Relaxed structures: Pnma Co2Si(101) on Fm-3m Cu(111)

2 cells of Co2Si(101) on 12 of Cu(111), with [010] along [01-1]; the film is strained by +3.5% and +3.2% in the plane and −2.6% along its normal. The learned potential PET-MAD placed the film on the substrate, for up to three pairs of terminations. DFT then relaxed up to 6 Å on each side of the interface, with the rest of the substrate held and the rest of the film rigid, and the same atoms of each slab alone.

The interface (48 Co, 72 Cu and 24 Si atoms), relaxed in r2SCAN+rVV10:
144
Lattice="-3.7859 -6.5574 0 7.5718 -4.3716 0 0 0 35.84" pbc="T T F"
Cu 1.262 -8.019 6.756
Cu 3.787 -8.019 6.756
Cu -2.523 -5.834 6.756
Cu 0.001 -5.834 6.756
Cu 2.524 -5.834 6.756
Cu 5.048 -5.834 6.756
Cu -1.261 -3.648 6.756
Cu 1.262 -3.648 6.756
Cu 3.786 -3.648 6.756
Cu 6.31 -3.648 6.756
Cu 0.001 -1.462 6.756
Cu 2.525 -1.462 6.756
Cu 3.786 -9.477 8.783
Cu 0 -7.291 8.783
Cu 2.524 -7.291 8.783
Cu 5.048 -7.291 8.783
Cu -1.262 -5.106 8.783
Cu 1.262 -5.106 8.783
Cu 3.786 -5.106 8.783
Cu 6.31 -5.106 8.783
Cu 0 -2.92 8.783
Cu 2.524 -2.92 8.783
Cu 5.048 -2.92 8.783
Cu 1.262 -0.734 8.783
Cu 0.005 -8.741 10.816
Cu 2.529 -8.741 10.816
Cu -3.781 -6.555 10.816
Cu -1.257 -6.555 10.816
Cu 1.267 -6.555 10.816
Cu 3.791 -6.555 10.816
Cu -2.519 -4.369 10.816
Cu 0.005 -4.369 10.816
Cu 2.529 -4.369 10.816
Cu 5.053 -4.369 10.816
Cu -1.257 -2.184 10.816
Cu 1.267 -2.184 10.816
Cu -2.517 -5.824 12.838
Cu -1.253 -3.64 12.839
Cu 0.005 -1.455 12.838
Cu 2.534 -10.199 12.891
Cu -1.242 -8.019 12.854
Cu 1.285 -8.027 12.878
Cu 3.806 -8.016 12.87
Cu 0.017 -5.835 12.851
Cu 2.552 -5.837 12.852
Cu 5.064 -5.834 12.872
Cu 1.283 -3.643 12.852
Cu 3.814 -3.645 12.88
Cu -2.568 -7.253 14.83
Cu 3.781 -9.451 14.938
Cu 0.001 -7.298 14.902
Cu 2.534 -7.29 14.914
Cu 5.039 -7.273 14.941
Cu -1.279 -5.064 14.861
Cu 1.289 -5.104 14.86
Cu 3.8 -5.092 14.921
Cu 6.295 -5.093 14.938
Cu -0.032 -2.904 14.864
Cu 2.542 -2.895 14.91
Cu 1.245 -9.453 15.018
Cu -1.338 -6.52 16.793
Cu 1.192 -2.122 16.801
Cu 1.284 -6.579 16.906
Cu 0.081 -4.412 16.852
Cu 2.561 -4.362 16.923
Cu 3.749 -10.897 16.968
Cu 2.556 -8.734 17.043
Cu 6.274 -6.581 17.042
Cu 3.719 -6.51 16.988
Cu 5.06 -8.688 17.051
Cu 5.069 -4.388 17.051
Cu 0.01 -8.731 17.377
Si -0.146 -6.514 18.738
Si 1.824 -3.115 18.749
Co -2.501 -7.259 18.902
Co -0.779 -3.876 18.95
Co 2.596 -10.198 19.101
Co 1.846 -7.626 19.115
Co 4.594 -6.98 19.117
Co 3.777 -4.282 19.122
Si 4.705 -9.285 19.335
Si 6.644 -5.922 19.318
Co 1.289 -5.077 19.661
Co -0.56 -8.376 19.932
Si 3.116 -6.128 20.607
Co -1.16 -5.848 20.59
Co 0.73 -2.563 20.592
Si 1.246 -9.421 20.748
Co 3.323 -8.423 20.96
Co -3.603 -6.62 20.999
Co 5.211 -5.162 20.957
Co -1.689 -3.355 21.059
Co 1.04 -7.037 21.32
Co 2.862 -3.874 21.321
Si 0.384 -4.551 21.654
Si -1.631 -7.759 21.759
Si -2.628 -4.998 22.36
Si -0.736 -1.718 22.362
Co 2.426 -10.102 22.663
Co 4.299 -6.81 22.652
Co 0.104 -8.76 22.947
Co -0.57 -6.161 23.006
Co 1.991 -5.478 23.031
Co 1.301 -2.919 23.007
Si 2.224 -7.798 23.173
Si 4.117 -4.52 23.173
Co -3.031 -6.95 23.502
Co -1.135 -3.674 23.514
Co 3.98 -8.812 24.332
Co 5.873 -5.533 24.332
Si -1.291 -7.955 24.663
Si 0.602 -4.677 24.663
Co 0.83 -6.993 24.847
Co 2.723 -3.714 24.847
Co 1.52 -9.578 24.854
Co 3.413 -6.3 24.854
Co -1.488 -5.657 25.157
Co 0.405 -2.378 25.157
Si 3.534 -10.741 25.462
Si 5.427 -7.462 25.462
Si 2.486 -7.95 26.154
Si 4.379 -4.671 26.154
Co -0.055 -8.668 26.534
Co 1.838 -5.39 26.534
Co 4.513 -9.122 26.805
Co -2.41 -7.311 26.827
Co 6.406 -5.843 26.805
Co -0.517 -4.032 26.827
Si -0.266 -6.36 27.067
Si 1.627 -3.082 27.067
Co 2.109 -9.917 27.289
Co 4.002 -6.638 27.289
Co 1.51 -7.384 28.11
Co 3.403 -4.105 28.11
Co -0.965 -8.142 28.599
Si -3.754 -6.534 28.56
Co -1.695 -5.537 28.599
Co 0.928 -4.863 28.599
Si -1.861 -3.255 28.56
Co 0.198 -2.258 28.599
Co 3.518 -8.546 28.87
Co 5.411 -5.267 28.87
Si 1.013 -9.282 29.134
Si 2.906 -6.003 29.134

The strained slab of Pnma Co2Si(101) alone (48 Co and 24 Si atoms), relaxed in r2SCAN+rVV10:
72
Lattice="-3.7859 -6.5574 0 7.5718 -4.3716 0 0 0 24" pbc="T T F"
Si -0.098 -6.456 6.783
Si 1.795 -3.178 6.783
Co -2.632 -7.18 7.039
Co -0.739 -3.901 7.039
Co 2.58 -10.188 7.337
Si 4.636 -9.189 7.304
Co 1.904 -7.612 7.303
Co 4.473 -6.909 7.337
Si 6.529 -5.911 7.304
Co 3.796 -4.333 7.303
Co -0.61 -8.347 7.791
Co 1.283 -5.068 7.791
Co -1.209 -5.815 8.639
Co 0.684 -2.536 8.639
Si 1.163 -9.37 8.853
Si 3.056 -6.092 8.853
Co 3.302 -8.419 9.108
Co -3.601 -6.62 9.113
Co 5.195 -5.141 9.108
Co -1.708 -3.341 9.113
Co 0.953 -7.063 9.379
Co 2.846 -3.784 9.379
Si -1.564 -7.796 9.749
Si 0.329 -4.517 9.749
Si -2.625 -4.997 10.448
Si -0.732 -1.719 10.448
Co 2.422 -10.097 10.757
Co 4.315 -6.818 10.757
Co 0.086 -8.748 11.079
Co -0.601 -6.166 11.068
Co 1.979 -5.469 11.079
Co 1.292 -2.888 11.068
Si 2.204 -7.786 11.254
Si 4.097 -4.507 11.254
Co -3.034 -6.948 11.592
Co -1.141 -3.669 11.592
Co 3.967 -8.803 12.412
Co 5.86 -5.524 12.412
Si -1.304 -7.947 12.743
Si 0.589 -4.668 12.743
Co 1.507 -9.569 12.933
Co 0.817 -6.984 12.926
Co 3.4 -6.291 12.933
Co 2.71 -3.705 12.926
Co -1.501 -5.648 13.237
Co 0.392 -2.369 13.237
Si 3.521 -10.732 13.541
Si 5.414 -7.453 13.541
Si 2.473 -7.941 14.233
Si 4.366 -4.662 14.233
Co -0.068 -8.659 14.613
Co 1.825 -5.381 14.613
Co 4.5 -9.113 14.884
Co -2.423 -7.302 14.906
Co 6.393 -5.834 14.884
Co -0.53 -4.024 14.906
Si -0.279 -6.351 15.147
Si 1.614 -3.073 15.147
Co 2.096 -9.908 15.369
Co 3.989 -6.63 15.369
Co 1.498 -7.375 16.189
Co 3.391 -4.096 16.189
Si -3.767 -6.525 16.639
Si -1.874 -3.246 16.639
Co -0.977 -8.133 16.679
Co -1.708 -5.528 16.678
Co 0.916 -4.854 16.679
Co 0.185 -2.249 16.678
Co 3.505 -8.537 16.949
Co 5.398 -5.258 16.949
Si 1 -9.273 17.214
Si 2.893 -5.994 17.214

The interface (48 Co, 72 Cu and 24 Si atoms), relaxed in r2SCAN+rVV10:
144
Lattice="-3.7859 -6.5574 0 7.5718 -4.3716 0 0 0 35.84" pbc="T T F"
Cu 1.262 -8.019 6.845
Cu 3.787 -8.019 6.845
Cu -2.523 -5.834 6.845
Cu 0.001 -5.834 6.845
Cu 2.524 -5.834 6.845
Cu 5.048 -5.834 6.845
Cu -1.261 -3.648 6.845
Cu 1.262 -3.648 6.845
Cu 3.786 -3.648 6.845
Cu 6.31 -3.648 6.845
Cu 0.001 -1.462 6.845
Cu 2.525 -1.462 6.845
Cu 3.786 -9.477 8.872
Cu 0 -7.291 8.872
Cu 2.524 -7.291 8.872
Cu 5.048 -7.291 8.872
Cu -1.262 -5.106 8.872
Cu 1.262 -5.106 8.872
Cu 3.786 -5.106 8.872
Cu 6.31 -5.106 8.872
Cu 0 -2.92 8.872
Cu 2.524 -2.92 8.872
Cu 5.048 -2.92 8.872
Cu 1.262 -0.734 8.872
Cu 0.005 -8.741 10.905
Cu 2.529 -8.741 10.905
Cu -3.781 -6.555 10.905
Cu -1.257 -6.555 10.905
Cu 1.267 -6.555 10.905
Cu 3.791 -6.555 10.905
Cu -2.519 -4.369 10.905
Cu 0.005 -4.369 10.905
Cu 2.529 -4.369 10.905
Cu 5.053 -4.369 10.905
Cu -1.257 -2.184 10.905
Cu 1.267 -2.184 10.905
Cu 1.266 -7.996 12.927
Cu 2.54 -5.831 12.924
Cu 5.074 -5.834 12.947
Cu -1.242 -3.648 12.937
Cu 1.276 -3.638 12.946
Cu 3.78 -3.647 12.925
Cu 2.542 -10.199 12.957
Cu -1.25 -8.014 12.985
Cu 3.806 -8.024 12.953
Cu -2.508 -5.832 12.969
Cu 0.007 -5.834 12.953
Cu 0.022 -1.456 12.956
Cu 1.192 -9.428 14.895
Cu 3.782 -9.475 15.046
Cu 2.523 -7.256 14.955
Cu 5.058 -7.29 14.988
Cu -1.267 -5.089 15.002
Cu 1.276 -5.095 14.965
Cu 3.784 -5.112 14.956
Cu 6.33 -5.08 15.011
Cu -0.005 -2.894 14.977
Cu 2.501 -2.907 15.043
Cu -2.544 -7.259 15.079
Cu -0.018 -7.261 15.05
Cu 2.349 -8.716 16.875
Cu 5.011 -4.244 16.872
Cu 6.314 -6.543 17.031
Cu 0.061 -4.353 16.967
Cu 3.838 -6.617 17.053
Cu -1.259 -6.483 17.112
Cu 1.318 -6.533 17.063
Cu -2.498 -4.371 17.079
Cu 2.609 -4.448 17.055
Cu 1.202 -2.203 17.078
Cu 3.658 -2.118 17.172
Cu 3.728 -10.882 17.428
Co 5.222 -5.356 18.846
Co 3.417 -8.59 18.857
Co 2.769 -6.082 19.141
Co 4.812 -2.885 19.129
Si 1.964 -1.226 19.083
Co 0.237 -6.819 19.206
Si 0.061 -4.545 19.218
Co 2.092 -3.5 19.172
Co -0.147 -2.204 19.331
Co -2.045 -5.499 19.353
Si 5.117 -7.423 19.586
Si 6.871 -4.083 19.756
Si 1.943 -7.788 20.447
Si 3.792 -4.485 20.44
Co 3.259 -2.007 20.83
Co 1.368 -5.263 20.886
Co 4.036 -8.979 21.142
Co 5.909 -5.728 21.132
Co 0.902 -0.636 21.136
Co -1.009 -3.899 21.159
Si -0.774 -6.226 21.297
Si 1.118 -2.942 21.294
Co 3.474 -6.481 21.596
Co 5.363 -3.213 21.61
Co 0.972 -7.241 22.457
Co 2.873 -3.946 22.468
Si 5.178 -7.472 22.809
Si 7.087 -4.203 22.787
Co -2.14 -5.432 22.977
Co 0.432 -4.734 23.005
Co -0.251 -2.156 22.975
Co 2.328 -1.454 22.984
Co 3.095 -8.455 23.276
Co 4.99 -5.176 23.275
Si 2.489 -5.922 23.569
Si 4.379 -2.638 23.587
Si -0.482 -6.39 24.318
Si 1.411 -3.111 24.318
Co -1.131 -3.834 24.659
Co 0.762 -0.555 24.659
Co 1.535 -7.555 24.935
Co 3.428 -4.276 24.935
Co 4.116 -6.857 24.978
Co 6.009 -3.578 24.978
Si 4.349 -9.179 25.129
Si 6.242 -5.901 25.129
Co 0.995 -5.057 25.434
Co 2.888 -1.778 25.434
Co -1.497 -5.807 26.274
Co 0.396 -2.529 26.274
Si 2.724 -6.056 26.64
Si 4.616 -2.777 26.64
Co 2.969 -8.382 26.786
Co 5.541 -7.685 26.831
Co 4.862 -5.104 26.786
Co 7.434 -4.406 26.831
Co 0.58 -7.004 27.072
Co 2.473 -3.725 27.072
Si 0.07 -4.526 27.399
Si 1.963 -1.248 27.399
Si 4.391 -9.207 28.396
Si 6.284 -5.929 28.396
Co 4.002 -6.795 28.519
Co 5.895 -3.516 28.519
Co -1.012 -6.088 28.69
Co 1.715 -5.47 28.71
Co 0.881 -2.809 28.69
Co 3.608 -2.191 28.71
Si 1.887 -7.756 28.833
Si 3.78 -4.478 28.833
Co -1.28 -3.75 29.029
Co 0.613 -0.471 29.029

The strained slab of Pnma Co2Si(101) alone (48 Co and 24 Si atoms), relaxed in r2SCAN+rVV10:
72
Lattice="-3.7859 -6.5574 0 7.5718 -4.3716 0 0 0 24" pbc="T T F"
Co 3.19 -8.506 6.926
Co 5.083 -5.227 6.926
Si 0.045 -4.505 7.064
Si 1.938 -1.226 7.064
Co 0.245 -6.806 7.25
Co 2.138 -3.527 7.25
Co 3 -6.211 7.258
Co 4.893 -2.932 7.258
Si 5.173 -7.465 7.519
Co -2.025 -5.495 7.458
Si 7.066 -4.186 7.519
Co -0.132 -2.217 7.458
Si 1.883 -7.751 8.575
Si 3.776 -4.473 8.575
Co 1.393 -5.283 8.851
Co 3.286 -2.004 8.851
Co 4.006 -8.977 9.127
Co 5.899 -5.699 9.127
Co -1.018 -3.891 9.191
Co 0.875 -0.612 9.191
Si -0.768 -6.221 9.305
Si 1.125 -2.942 9.305
Co 3.468 -6.481 9.69
Co 5.361 -3.202 9.69
Co 0.947 -7.211 10.529
Co 2.84 -3.932 10.529
Si 5.186 -7.473 10.828
Si 7.079 -4.195 10.828
Co -2.146 -5.427 10.995
Co 0.425 -4.723 11.005
Co -0.253 -2.148 10.995
Co 2.318 -1.445 11.005
Co 3.095 -8.45 11.308
Co 4.988 -5.171 11.308
Si 2.47 -5.904 11.63
Si 4.363 -2.626 11.63
Si -0.488 -6.382 12.351
Si 1.405 -3.103 12.351
Co -1.138 -3.825 12.691
Co 0.755 -0.547 12.691
Co 1.528 -7.546 12.967
Co 4.11 -6.848 13.011
Co 3.421 -4.268 12.967
Co 6.003 -3.57 13.011
Si 4.342 -9.171 13.161
Si 6.235 -5.892 13.161
Co 0.989 -5.049 13.466
Co 2.882 -1.77 13.466
Co -1.504 -5.799 14.307
Co 0.389 -2.52 14.307
Si 2.717 -6.047 14.672
Si 4.61 -2.768 14.672
Co 2.962 -8.374 14.818
Co 4.855 -5.095 14.818
Co 5.534 -7.676 14.864
Co 7.427 -4.398 14.864
Co 0.573 -6.995 15.104
Co 2.466 -3.717 15.104
Si 0.064 -4.518 15.432
Si 1.957 -1.239 15.432
Si 4.385 -9.199 16.428
Si 6.278 -5.92 16.428
Co 3.995 -6.786 16.551
Co 5.888 -3.507 16.551
Co -1.019 -6.08 16.722
Co 1.709 -5.461 16.742
Co 0.874 -2.801 16.722
Co 3.602 -2.182 16.742
Si 1.88 -7.748 16.865
Si 3.773 -4.469 16.865
Co -1.286 -3.742 17.061
Co 0.607 -0.463 17.061

The interface (48 Co, 72 Cu and 24 Si atoms), relaxed in r2SCAN+rVV10:
144
Lattice="-3.7859 -6.5574 0 7.5718 -4.3716 0 0 0 35.84" pbc="T T F"
Cu 1.262 -8.019 6.551
Cu 3.787 -8.019 6.551
Cu -2.523 -5.834 6.551
Cu 0.001 -5.834 6.551
Cu 2.524 -5.834 6.551
Cu 5.048 -5.834 6.551
Cu -1.261 -3.648 6.551
Cu 1.262 -3.648 6.551
Cu 3.786 -3.648 6.551
Cu 6.31 -3.648 6.551
Cu 0.001 -1.462 6.551
Cu 2.525 -1.462 6.551
Cu 3.786 -9.477 8.578
Cu 0 -7.291 8.578
Cu 2.524 -7.291 8.578
Cu 5.048 -7.291 8.578
Cu -1.262 -5.106 8.578
Cu 1.262 -5.106 8.578
Cu 3.786 -5.106 8.578
Cu 6.31 -5.106 8.578
Cu 0 -2.92 8.578
Cu 2.524 -2.92 8.578
Cu 5.048 -2.92 8.578
Cu 1.262 -0.734 8.578
Cu 0.005 -8.741 10.611
Cu 2.529 -8.741 10.611
Cu -3.781 -6.555 10.611
Cu -1.257 -6.555 10.611
Cu 1.267 -6.555 10.611
Cu 3.791 -6.555 10.611
Cu -2.519 -4.369 10.611
Cu 0.005 -4.369 10.611
Cu 2.529 -4.369 10.611
Cu 5.053 -4.369 10.611
Cu -1.257 -2.184 10.611
Cu 1.267 -2.184 10.611
Cu -1.254 -8.015 12.624
Cu 1.289 -8.024 12.624
Cu 0.009 -5.827 12.624
Cu 2.533 -5.833 12.642
Cu 3.799 -3.64 12.642
Cu 2.556 -10.216 12.668
Cu 3.82 -8.026 12.668
Cu -2.502 -5.836 12.651
Cu 5.061 -5.83 12.683
Cu -1.241 -3.628 12.683
Cu 1.266 -3.64 12.658
Cu 0.002 -1.474 12.684
Cu -0.005 -7.277 14.598
Cu 1.288 -9.468 14.669
Cu 3.819 -9.486 14.734
Cu 2.54 -7.303 14.669
Cu -1.261 -5.062 14.681
Cu 1.229 -5.08 14.68
Cu 3.738 -5.067 14.68
Cu 2.494 -2.887 14.68
Cu 1.234 -0.74 14.682
Cu 5.055 -7.26 14.758
Cu 6.295 -5.111 14.759
Cu -0.021 -2.896 14.841
Cu 0.055 -8.693 16.615
Cu 1.253 -6.623 16.614
Cu -1.293 -6.534 16.592
Cu 3.752 -6.488 16.71
Cu 4.974 -4.367 16.711
Cu 2.426 -4.31 16.728
Cu 2.639 -8.804 16.791
Cu -2.472 -4.331 16.793
Cu -0.005 -0.058 16.795
Cu -0.043 -4.408 16.869
Cu 1.276 -2.122 16.872
Cu -1.229 -2.202 17.629
Co 1.442 -8.118 18.705
Si 1.328 -5.796 18.716
Si 3.161 -2.625 18.715
Co 4.188 -7.563 18.751
Co 3.484 -4.926 18.792
Co 6.12 -4.215 18.752
Co -0.8 -6.825 18.881
Co 1.085 -3.54 18.899
Si -1.356 -4.347 19.058
Si 0.562 -1.023 19.06
Si 3.112 -9.082 20.006
Si 5.13 -5.875 19.988
Co 2.601 -6.636 20.387
Co 4.524 -3.305 20.387
Co -2.405 -5.897 20.501
Co -0.485 -2.634 20.515
Co 0.16 -5.199 20.636
Co 2.059 -1.912 20.636
Si 0.43 -7.534 20.788
Si 2.327 -4.258 20.786
Co 4.698 -7.819 21.155
Co 6.597 -4.53 21.155
Co 2.154 -8.528 22
Co 4.063 -5.259 21.953
Si -1.177 -4.422 22.304
Si 0.716 -1.143 22.304
Co -0.956 -6.737 22.432
Co 0.946 -3.464 22.438
Co 1.626 -6.031 22.48
Co 3.514 -2.761 22.48
Co 4.296 -9.765 22.749
Co 6.189 -6.487 22.745
Si 3.662 -7.205 23.087
Si 5.548 -3.938 23.087
Si 0.708 -7.691 23.804
Si 2.601 -4.412 23.804
Co 0.077 -5.154 24.136
Co 1.97 -1.875 24.136
Co 2.713 -8.85 24.429
Co 5.301 -8.158 24.445
Co 4.606 -5.572 24.429
Co 7.194 -4.879 24.445
Si -2.023 -6.119 24.599
Si -0.13 -2.841 24.599
Co 2.163 -6.346 24.976
Co 4.056 -3.067 24.976
Co -0.276 -7.13 25.774
Co 1.617 -3.852 25.774
Si 3.924 -7.365 26.127
Si 5.817 -4.087 26.127
Co 4.156 -9.686 26.262
Co 6.049 -6.407 26.262
Co -0.855 -4.607 26.263
Co 1.038 -1.328 26.263
Co 1.808 -8.329 26.604
Co 3.701 -5.05 26.604
Si 1.193 -5.792 26.993
Si 3.086 -2.513 26.993
Si -1.69 -6.309 27.516
Si 0.203 -3.03 27.516
Co 5.214 -8.111 28.004
Co 7.107 -4.832 28.004
Co 0.248 -7.432 28.248
Co 2.911 -6.777 28.181
Co 2.141 -4.153 28.248
Co 4.804 -3.498 28.181
Si 3.114 -9.081 28.388
Si 5.007 -5.802 28.388
Co -0.291 -4.931 28.643
Co 1.602 -1.652 28.643
Co -2.672 -5.745 29.339
Co -0.779 -2.466 29.339

The strained slab of Pnma Co2Si(101) alone (48 Co and 24 Si atoms), relaxed in r2SCAN+rVV10:
72
Lattice="-3.7859 -6.5574 0 7.5718 -4.3716 0 0 0 24" pbc="T T F"
Si 1.266 -5.834 6.59
Si 3.159 -2.555 6.59
Co 1.439 -8.12 6.747
Co 4.135 -7.49 6.742
Co 3.332 -4.841 6.747
Co 6.028 -4.211 6.742
Co -0.849 -6.799 6.954
Co 1.044 -3.521 6.954
Si -1.447 -4.268 7.249
Si 0.446 -0.989 7.249
Si 3.133 -9.097 7.969
Si 5.026 -5.818 7.969
Co 2.562 -6.582 8.366
Co 4.455 -3.303 8.366
Co -2.401 -5.902 8.595
Co -0.509 -2.624 8.595
Co 0.158 -5.195 8.656
Co 2.051 -1.916 8.656
Si 0.418 -7.53 8.775
Si 2.311 -4.252 8.775
Co 4.678 -7.803 9.15
Co 6.571 -4.524 9.15
Co 2.152 -8.53 9.973
Co 4.045 -5.251 9.973
Si -1.192 -4.416 10.317
Si 0.701 -1.137 10.317
Co -0.953 -6.742 10.46
Co 1.621 -6.036 10.491
Co 0.94 -3.463 10.46
Co 3.514 -2.758 10.491
Co 4.274 -9.755 10.781
Co 6.167 -6.476 10.781
Si 3.647 -7.207 11.1
Si 5.54 -3.928 11.1
Si 0.697 -7.687 11.822
Si 2.59 -4.409 11.822
Co 0.066 -5.15 12.154
Co 1.959 -1.871 12.154
Co 2.702 -8.846 12.447
Co 4.595 -5.568 12.447
Co 5.29 -8.154 12.463
Co 7.184 -4.875 12.463
Si -2.034 -6.115 12.617
Si -0.141 -2.837 12.617
Co 2.152 -6.342 12.994
Co 4.045 -3.063 12.994
Co -0.287 -7.127 13.793
Co 1.606 -3.848 13.793
Si 3.913 -7.362 14.145
Si 5.806 -4.083 14.145
Co 4.145 -9.682 14.28
Co 6.038 -6.403 14.28
Co -0.866 -4.603 14.281
Co 1.027 -1.324 14.281
Co 1.797 -8.325 14.622
Co 3.69 -5.046 14.622
Si 1.182 -5.788 15.011
Si 3.075 -2.509 15.011
Si -1.701 -6.305 15.534
Si 0.192 -3.026 15.534
Co 5.203 -8.107 16.022
Co 7.096 -4.828 16.022
Co 2.9 -6.773 16.199
Co 4.793 -3.494 16.199
Co 0.237 -7.428 16.267
Co 2.13 -4.15 16.267
Si 3.103 -9.077 16.406
Si 4.996 -5.798 16.406
Co -0.302 -4.927 16.662
Co 1.591 -1.648 16.662
Co -2.682 -5.741 17.357
Co -0.789 -2.462 17.357
